Relaxed structures from a DFT study of Y on Ir's site at the coherent twin boundary on (111) in Ir (Fm-3m)

They can include metastable forms and reference structures, such as a clean host or a free molecule. Learned potentials proposed many of the starting structures, and made any amorphous part.

A guest at one site (Ir191Y), relaxed in r2SCAN:
192
Lattice="8.1569 -4.7094 0 0 9.4187 0 0 0 35.5277" pbc="T T T"
Ir 4.078 -2.355 -0.003
Ir 6.772 -2.311 -0.003
Y 0 0 -0.003
Ir 2.769 0 -0.003
Ir 5.438 0 -0.003
Ir 6.772 2.311 -0.003
Ir 1.384 2.398 -0.003
Ir 4.078 2.355 -0.003
Ir 0 4.709 -0.003
Ir 2.719 4.709 -0.003
Ir 5.388 4.709 -0.003
Ir 1.384 7.021 -0.003
Ir 5.449 -3.146 2.214
Ir 4.081 -0.786 2.229
Ir 6.797 -0.782 2.229
Ir 2.708 1.563 2.214
Ir 5.435 1.568 2.229
Ir 1.36 3.928 2.229
Ir 4.076 3.923 2.229
Ir 0 6.292 2.214
Ir 2.722 6.277 2.229
Ir 1.391 -0.803 2.279
Ir 0 1.606 2.279
Ir 6.766 3.906 2.279
Ir 6.796 -3.924 4.457
Ir 2.738 -1.581 4.487
Ir 5.443 -1.571 4.452
Ir 1.361 0.786 4.457
Ir 4.075 0.781 4.452
Ir 6.795 0.79 4.452
Ir 2.714 3.139 4.452
Ir 5.418 3.128 4.487
Ir 0 3.162 4.487
Ir 1.361 5.499 4.452
Ir 4.082 5.49 4.452
Ir 0 7.847 4.457
Ir 4.08 -2.355 6.662
Ir 6.797 -2.356 6.669
Ir 0 0 6.659
Ir 2.719 0.001 6.669
Ir 5.438 0 6.663
Ir 1.36 2.354 6.669
Ir 4.077 2.354 6.662
Ir 6.798 2.355 6.669
Ir 0 4.711 6.662
Ir 2.719 4.709 6.663
Ir 5.438 4.71 6.669
Ir 1.358 7.064 6.669
Ir 5.439 -3.14 8.89
Ir 1.359 -0.785 8.89
Ir 4.079 -0.786 8.893
Ir 6.798 -0.784 8.893
Ir 0 1.57 8.89
Ir 2.718 1.569 8.89
Ir 5.437 1.569 8.893
Ir 1.359 3.926 8.893
Ir 4.077 3.923 8.893
Ir 6.797 3.924 8.89
Ir 0 6.28 8.89
Ir 2.72 6.279 8.893
Ir 4.078 -2.355 11.117
Ir 6.798 -2.354 11.118
Ir 0 0 11.117
Ir 2.719 -0.001 11.118
Ir 5.438 0 11.116
Ir 1.359 2.355 11.118
Ir 4.078 2.355 11.117
Ir 6.796 2.355 11.118
Ir 0 4.709 11.117
Ir 2.719 4.709 11.116
Ir 5.438 4.708 11.118
Ir 1.36 7.064 11.118
Ir 6.797 -3.924 13.323
Ir 2.719 -1.57 13.324
Ir 5.437 -1.57 13.323
Ir 1.359 0.785 13.323
Ir 4.079 0.785 13.323
Ir 6.798 0.784 13.323
Ir 0 3.14 13.324
Ir 2.719 3.14 13.323
Ir 5.437 3.139 13.324
Ir 1.359 5.494 13.323
Ir 4.078 5.495 13.323
Ir 0 7.849 13.323
Ir 5.438 -3.14 15.544
Ir 1.359 -0.785 15.543
Ir 4.078 -0.785 15.543
Ir 6.798 -0.785 15.543
Ir 0 1.57 15.543
Ir 2.719 1.57 15.544
Ir 5.438 1.57 15.543
Ir 1.359 3.925 15.543
Ir 4.079 3.924 15.543
Ir 6.797 3.925 15.543
Ir 0 6.28 15.544
Ir 2.719 6.279 15.543
Ir 4.078 -2.355 17.76
Ir 6.797 -2.355 17.76
Ir 0 0 17.76
Ir 2.719 0 17.76
Ir 5.438 0 17.76
Ir 1.36 2.355 17.76
Ir 4.078 2.355 17.76
Ir 6.797 2.355 17.76
Ir 0 4.709 17.76
Ir 2.719 4.709 17.76
Ir 5.438 4.709 17.76
Ir 1.36 7.064 17.76
Ir 6.797 -3.925 19.977
Ir 2.719 -1.57 19.977
Ir 5.438 -1.57 19.977
Ir 1.359 0.785 19.977
Ir 4.078 0.785 19.977
Ir 6.798 0.785 19.977
Ir 0 3.139 19.977
Ir 2.719 3.139 19.977
Ir 5.438 3.14 19.977
Ir 1.359 5.494 19.977
Ir 4.079 5.495 19.977
Ir 0 7.849 19.977
Ir 5.437 -3.139 22.197
Ir 1.359 -0.785 22.198
Ir 4.079 -0.785 22.198
Ir 6.798 -0.784 22.198
Ir 0 1.57 22.198
Ir 2.719 1.57 22.197
Ir 5.437 1.57 22.198
Ir 1.359 3.925 22.198
Ir 4.078 3.924 22.198
Ir 6.797 3.924 22.198
Ir 0 6.279 22.197
Ir 2.719 6.279 22.198
Ir 4.078 -2.355 24.404
Ir 6.796 -2.355 24.403
Ir 0 0 24.404
Ir 2.719 0.001 24.403
Ir 5.438 0 24.404
Ir 1.36 2.354 24.403
Ir 4.078 2.355 24.404
Ir 6.798 2.354 24.403
Ir 0 4.709 24.404
Ir 2.719 4.709 24.404
Ir 5.438 4.71 24.403
Ir 1.359 7.063 24.403
Ir 6.797 -3.924 26.63
Ir 2.718 -1.569 26.631
Ir 5.437 -1.569 26.628
Ir 1.359 0.785 26.63
Ir 4.079 0.786 26.628
Ir 6.798 0.784 26.628
Ir 0 3.138 26.631
Ir 2.72 3.14 26.628
Ir 5.439 3.14 26.631
Ir 1.359 5.493 26.628
Ir 4.077 5.495 26.628
Ir 0 7.849 26.63
Ir 4.077 -2.354 28.859
Ir 6.798 -2.355 28.851
Ir 0 0 28.861
Ir 2.719 -0.001 28.851
Ir 5.438 0 28.858
Ir 1.358 2.355 28.851
Ir 4.08 2.355 28.859
Ir 6.797 2.356 28.851
Ir 0 4.708 28.859
Ir 2.719 4.709 28.858
Ir 5.438 4.708 28.851
Ir 1.36 7.065 28.851
Ir 5.418 -3.128 31.034
Ir 2.738 1.581 31.034
Ir 0 6.257 31.034
Ir 1.361 -0.786 31.064
Ir 4.075 -0.781 31.069
Ir 6.795 -0.79 31.069
Ir 0 1.571 31.064
Ir 5.443 1.571 31.069
Ir 1.361 3.92 31.069
Ir 4.082 3.929 31.069
Ir 6.796 3.924 31.064
Ir 2.714 6.28 31.069
Ir 6.766 -3.906 33.241
Ir 1.391 0.803 33.241
Ir 0 7.812 33.241
Ir 2.708 -1.563 33.307
Ir 5.435 -1.568 33.292
Ir 4.081 0.786 33.292
Ir 6.797 0.782 33.292
Ir 0 3.127 33.307
Ir 2.722 3.141 33.292
Ir 5.449 3.146 33.307
Ir 1.36 5.491 33.292
Ir 4.076 5.496 33.292
